Relaxed crystal structures

K2MgSiO4 (Pca21), relaxed in r2SCAN+rVV10:
{"group": "Pca2_1", "cell": {"a": 10.882, "b": 5.42, "c": 15.561}, "sites": [["K", "4a", 0.0136, 0.5066, 0.064], ["K", "4a", 0.2607, 0.5482, 0.1857], ["K", "4a", 0.0137, 0.0054, 0.4403], ["K", "4a", 0.2648, 0.056, 0.317], ["Mg", "4a", 0.0091, 0.0093, 0.1911], ["Mg", "4a", 0.2604, 0.5366, 0.4387], ["Si", "4a", 0.2651, 0.0315, 0.0669], ["Si", "4a", 0.007, 0.5104, 0.3135], ["O", "4a", 0.2928, 0.3016, 0.0244], ["O", "4a", 0.2946, 0.8482, 0.4945], ["O", "4a", 0.3953, 0.9108, 0.0993], ["O", "4a", 0.415, 0.4166, 0.3926], ["O", "4a", 0.1742, 0.0614, 0.1498], ["O", "4a", 0.1489, 0.5664, 0.3431], ["O", "4a", 0.9871, 0.2189, 0.29], ["O", "4a", 0.9762, 0.6745, 0.2277]]}

K2MgGeO4 (Pca21), relaxed in r2SCAN+rVV10:
{"group": "Pca2_1", "cell": {"a": 11.071, "b": 5.52, "c": 15.85}, "sites": [["K", "4a", 0.0155, 0.507, 0.064], ["K", "4a", 0.2636, 0.5495, 0.1848], ["K", "4a", 0.0154, 0.008, 0.442], ["K", "4a", 0.2671, 0.0544, 0.3184], ["Mg", "4a", 0.0097, 0.0121, 0.192], ["Mg", "4a", 0.2625, 0.537, 0.4383], ["Ge", "4a", 0.2654, 0.0328, 0.068], ["Ge", "4a", 0.0086, 0.5131, 0.3136], ["O", "4a", 0.3002, 0.3124, 0.0213], ["O", "4a", 0.303, 0.8398, 0.4939], ["O", "4a", 0.402, 0.8978, 0.1003], ["O", "4a", 0.4149, 0.4023, 0.3982], ["O", "4a", 0.1743, 0.0768, 0.1572], ["O", "4a", 0.1595, 0.5769, 0.3408], ["O", "4a", 0.9841, 0.2041, 0.2929], ["O", "4a", 0.9737, 0.6778, 0.2216]]}

KNaMgGeO4 (Pca21), relaxed in r2SCAN+rVV10:
{"group": "Pca2_1", "cell": {"a": 10.811, "b": 5.435, "c": 15.041}, "sites": [["Na", "4a", -0.0062, 0.523, 0.064], ["K", "4a", 0.2615, 0.5412, 0.1883], ["Na", "4a", 0.0012, 0.0137, 0.4559], ["K", "4a", 0.2644, 0.0461, 0.3344], ["Mg", "4a", 0.0171, 0.0212, 0.1986], ["Mg", "4a", 0.2726, 0.5148, 0.4477], ["Ge", "4a", 0.2712, 0.006, 0.0738], ["Ge", "4a", 0.0183, 0.5205, 0.3228], ["O", "4a", 0.3183, 0.2609, 0.0107], ["O", "4a", 0.3246, 0.7988, 0.5154], ["O", "4a", 0.4123, 0.8591, 0.1004], ["O", "4a", 0.4297, 0.3684, 0.4129], ["O", "4a", 0.1895, 0.0864, 0.1694], ["O", "4a", 0.1735, 0.5881, 0.3462], ["O", "4a", 0.9914, 0.2017, 0.3109], ["O", "4a", 0.9833, 0.6706, 0.2212]]}

K3NaMg2Ge2O8 (Pca21), relaxed in r2SCAN+rVV10:
{"group": "Pca2_1", "cell": {"a": 10.944, "b": 5.486, "c": 15.443}, "sites": [["K", "4a", 0.0095, 0.5126, 0.064], ["K", "4a", 0.264, 0.5476, 0.183], ["Na", "4a", 0.0006, 0.0152, 0.4471], ["K", "4a", 0.2623, 0.0548, 0.3237], ["Mg", "4a", 0.0114, 0.0205, 0.1955], ["Mg", "4a", 0.271, 0.5262, 0.437], ["Ge", "4a", 0.2651, 0.0244, 0.0652], ["Ge", "4a", 0.016, 0.523, 0.3178], ["O", "4a", 0.3102, 0.2781, 0.0043], ["O", "4a", 0.3171, 0.8176, 0.5003], ["O", "4a", 0.4031, 0.891, 0.0994], ["O", "4a", 0.4253, 0.3694, 0.4038], ["O", "4a", 0.176, 0.0992, 0.1558], ["O", "4a", 0.1704, 0.5896, 0.3379], ["O", "4a", 0.9905, 0.2066, 0.3041], ["O", "4a", 0.9766, 0.6794, 0.2222]]}

K3LiMg2Ge2O8 (Pca21), relaxed in r2SCAN+rVV10:
{"group": "Pca2_1", "cell": {"a": 11.138, "b": 5.35, "c": 15.537}, "sites": [["K", "4a", 0.0025, 0.5071, 0.064], ["K", "4a", 0.2499, 0.5474, 0.1953], ["Li", "4a", 0.9374, -0.0145, 0.4222], ["K", "4a", 0.2215, 0.052, 0.3323], ["Mg", "4a", -0.0089, 0.004, 0.2025], ["Mg", "4a", 0.2676, 0.541, 0.4474], ["Ge", "4a", 0.2502, 0.0375, 0.0763], ["Ge", "4a", 0.0029, 0.5042, 0.3258], ["O", "4a", 0.2824, 0.3379, 0.0406], ["O", "4a", 0.3193, 0.8638, 0.4925], ["O", "4a", 0.3828, 0.8938, 0.1111], ["O", "4a", 0.4098, 0.3617, 0.4047], ["O", "4a", 0.1553, 0.0623, 0.1666], ["O", "4a", 0.1538, 0.5528, 0.3539], ["O", "4a", 0.9718, 0.1778, 0.3174], ["O", "4a", 0.9741, 0.647, 0.2268]]}

K3CuMg2Si2O8 (Pca21), relaxed in r2SCAN+rVV10:
{"group": "Pca2_1", "cell": {"a": 11.2, "b": 5.33, "c": 15.065}, "sites": [["K", "4a", -0.0025, 0.5038, 0.064], ["K", "4a", 0.2491, 0.5375, 0.207], ["Cu", "4a", 0.9216, -0.0024, 0.4149], ["K", "4a", 0.1893, 0.046, 0.3484], ["Mg", "4a", -0.0111, 0.0092, 0.2037], ["Mg", "4a", 0.2611, 0.5361, 0.4562], ["Si", "4a", 0.2473, 0.0321, 0.0856], ["Si", "4a", -0.0012, 0.5157, 0.3305], ["O", "4a", 0.2789, 0.3072, 0.0469], ["O", "4a", 0.3128, 0.8543, 0.5066], ["O", "4a", 0.3681, 0.8928, 0.1201], ["O", "4a", 0.4006, 0.3752, 0.4018], ["O", "4a", 0.1531, 0.0627, 0.1679], ["O", "4a", 0.1337, 0.5487, 0.3696], ["O", "4a", 0.97, 0.2131, 0.3152], ["O", "4a", 0.9845, 0.6557, 0.2358]]}

KMgBO3 (P213), relaxed in r2SCAN+rVV10:
{"group": "P2_13", "cell": {"a": 6.781}, "sites": [["K", "4a", 0.1351, 0.1351, 0.1351], ["Mg", "4a", 0.8559, 0.8559, 0.8559], ["B", "4a", 0.4064, 0.4064, 0.4064], ["O", "12b", 0.4165, 0.2546, 0.5403]]}

K3NaMg2Si2O8 (Pc), relaxed in r2SCAN+rVV10:
{"group": "Pc", "cell": {"a": 15.109, "b": 5.38, "c": 10.79, "beta": 89.69}, "sites": [["Na", "2a", 0.057, 0.5164, 0.992], ["Na", "2a", 0.9513, 0.9914, 0.0073], ["K", "2a", 0.1844, 0.54, 0.262], ["K", "2a", 0.8298, 0.9498, 0.7465], ["K", "2a", 0.4421, -0.0008, 0.0211], ["K", "2a", 0.3195, 0.0381, 0.2718], ["K", "2a", 0.5677, 0.4909, 0.9916], ["K", "2a", 0.6889, 0.4596, 0.7442], ["Mg", "2a", 0.1828, 0.0158, 0.0242], ["Mg", "2a", 0.9447, 0.4803, 0.7335], ["Mg", "2a", 0.4383, 0.5298, 0.2647], ["Mg", "2a", 0.7044, 0.9882, 0.998], ["Si", "2a", 0.0656, 0.0092, 0.2778], ["Si", "2a", 0.8265, 0.4848, 0.9889], ["Si", "2a", 0.3059, 0.5146, 0.0127], ["Si", "2a", 0.573, 0.9757, 0.7428], ["O", "2a", 0.0117, 0.2614, 0.3157], ["O", "2a", 0.0895, 0.8719, 0.41], ["O", "2a", 0.155, 0.071, 0.1989], ["O", "2a", 0.2122, 0.6658, 0.9926], ["O", "2a", 0.0061, 0.1779, 0.6918], ["O", "2a", 0.9109, 0.6111, 0.5718], ["O", "2a", 0.8458, 0.4273, 0.8425], ["O", "2a", 0.8113, 0.784, 0.0134], ["O", "2a", 0.5016, 0.8313, 0.3047], ["O", "2a", 0.3818, 0.4035, 0.4122], ["O", "2a", 0.3441, 0.5845, 0.15], ["O", "2a", 0.2875, 0.2169, 0.9974], ["O", "2a", 0.5241, 0.7123, 0.7119], ["O", "2a", 0.6092, 0.0951, 0.6123], ["O", "2a", 0.6567, 0.9306, 0.8349], ["O", "2a", 0.7365, 0.3331, 0.0287]]}

K3NaMg2Si2O8 (C2), relaxed in r2SCAN+rVV10:
{"group": "C2", "cell": {"a": 7.806, "b": 7.609, "c": 7.667, "beta": 90.32}, "sites": [["K", "2a", 0, 0, 0], ["K", "4c", 0.2256, 0.7253, 0.257], ["Na", "2b", 0, 0.4357, 0.5], ["Mg", "2a", 0, 0.4353, 0], ["Mg", "2b", 0, 0.0242, 0.5], ["Si", "4c", 0.2051, 0.7283, 0.7485], ["O", "4c", 0.0797, 0.8909, 0.694], ["O", "4c", 0.0844, 0.5549, 0.7888], ["O", "4c", 0.1676, 0.1883, 0.4143], ["O", "4c", 0.1894, 0.2846, 0.075]]}
